Relaxed point defects in CaGe2 (P-3m1)

Each is one defect in a periodic cell, named by the atoms that it adds and removes. Nearby atoms may have rearranged, and its site needn't be the most stable one. Unless it was free, the lattice is the bulk crystal's, which may come from another functional.

Ga in place of one Ca atom (Ca17GaGe36), relaxed in r2SCAN:
54
Lattice="12.0338 0 0 -6.0169 10.4216 0 24.0676 13.8954 9.9046" pbc="T T T"
Ga 0 0 0
Ca 4.003 0 0
Ca 8.031 0 0
Ca -2.002 3.467 0
Ca 2.002 3.467 0
Ca 0 6.948 0.011
Ca -4.015 6.955 0
Ca 4.015 6.955 0
Ge 4.079 9.303 1.898
Ge 7.955 9.303 1.898
Ge 6.017 12.659 1.898
Ge 6.017 5.789 1.962
Ge 10.033 5.793 1.978
Ge 14.035 5.793 1.978
Ge 12.034 9.258 1.978
Ge 2.005 12.738 1.962
Ge 10.028 12.738 1.962
Ge 8.018 4.629 2.989
Ge 12.034 4.601 2.976
Ge 16.049 4.629 2.989
Ge 6.017 8.106 2.985
Ge 10.001 8.121 2.976
Ge 14.066 8.121 2.976
Ge 4.012 11.579 2.985
Ge 8.022 11.579 2.985
Ge 12.034 11.584 2.989
Ca 18.051 10.422 4.933
Ca 12.034 6.948 4.952
Ca 16.044 6.948 4.952
Ca 20.058 6.948 4.952
Ca 10.029 10.421 4.952
Ca 14.039 10.421 4.952
Ca 8.022 13.896 4.952
Ca 12.034 13.895 4.971
Ca 16.046 13.896 4.952
Ge 18.051 12.733 6.915
Ge 22.063 12.738 6.92
Ge 26.073 12.738 6.92
Ge 16.018 16.196 6.929
Ge 20.083 16.196 6.929
Ge 24.068 16.211 6.92
Ge 14.035 19.688 6.915
Ge 18.051 19.716 6.929
Ge 22.066 19.688 6.915
Ge 20.056 11.579 7.943
Ge 28.079 11.579 7.943
Ge 18.051 15.059 7.927
Ge 16.05 18.524 7.927
Ge 20.052 18.524 7.927
Ge 24.068 18.528 7.943
Ge 24.068 11.658 8.007
Ge 22.13 15.014 8.007
Ge 26.006 15.014 8.007
Ca 30.085 17.369 9.894

Ga in place of one Ge atom (Ca18GaGe35), relaxed in r2SCAN:
54
Lattice="12.0338 0 0 -6.0169 10.4216 0 24.0676 13.8954 9.9046" pbc="T T T"
Ca 4.01 0.001 0.001
Ca 8.024 0.001 0.001
Ca 1.985 3.462 0.042
Ca 6.017 3.469 0.01
Ca 10.049 3.462 0.042
Ca 0 6.946 0.001
Ca 4.007 6.95 0.01
Ca 8.027 6.95 0.01
Ca 6.017 10.446 0.042
Ge 6.017 5.79 1.957
Ge 10.037 5.798 1.973
Ge 14.031 5.798 1.973
Ge 4 9.267 1.973
Ge 8.034 9.267 1.973
Ge 12.034 9.264 1.969
Ge 2.003 12.726 1.973
Ga 6.017 12.737 1.97
Ge 10.031 12.726 1.973
Ge 8.023 4.632 2.983
Ge 12.034 4.631 2.976
Ge 16.045 4.632 2.983
Ge 6.017 8.106 2.983
Ge 10.023 8.102 2.993
Ge 14.045 8.102 2.993
Ge 4.012 11.58 2.976
Ge 8.022 11.58 2.976
Ge 12.034 11.586 2.993
Ca 12.034 6.939 4.934
Ca 16.047 6.947 4.948
Ca 20.055 6.947 4.948
Ca 10.02 10.426 4.934
Ca 14.047 10.426 4.934
Ca 18.051 10.438 4.919
Ca 8.008 13.887 4.919
Ca 12.034 13.897 4.948
Ca 16.059 13.887 4.919
Ge 18.051 12.737 6.915
Ge 22.059 12.741 6.909
Ge 26.076 12.741 6.909
Ge 16.044 16.207 6.909
Ge 20.058 16.207 6.909
Ge 24.068 16.211 6.913
Ge 14.035 19.686 6.909
Ge 18.051 19.685 6.913
Ge 22.066 19.686 6.909
Ge 20.058 11.579 7.943
Ge 24.068 11.586 7.947
Ge 28.078 11.579 7.943
Ge 18.051 15.055 7.943
Ge 22.064 15.055 7.945
Ge 26.071 15.055 7.945
Ge 16.039 18.524 7.947
Ge 20.062 18.524 7.947
Ge 24.068 18.525 7.945
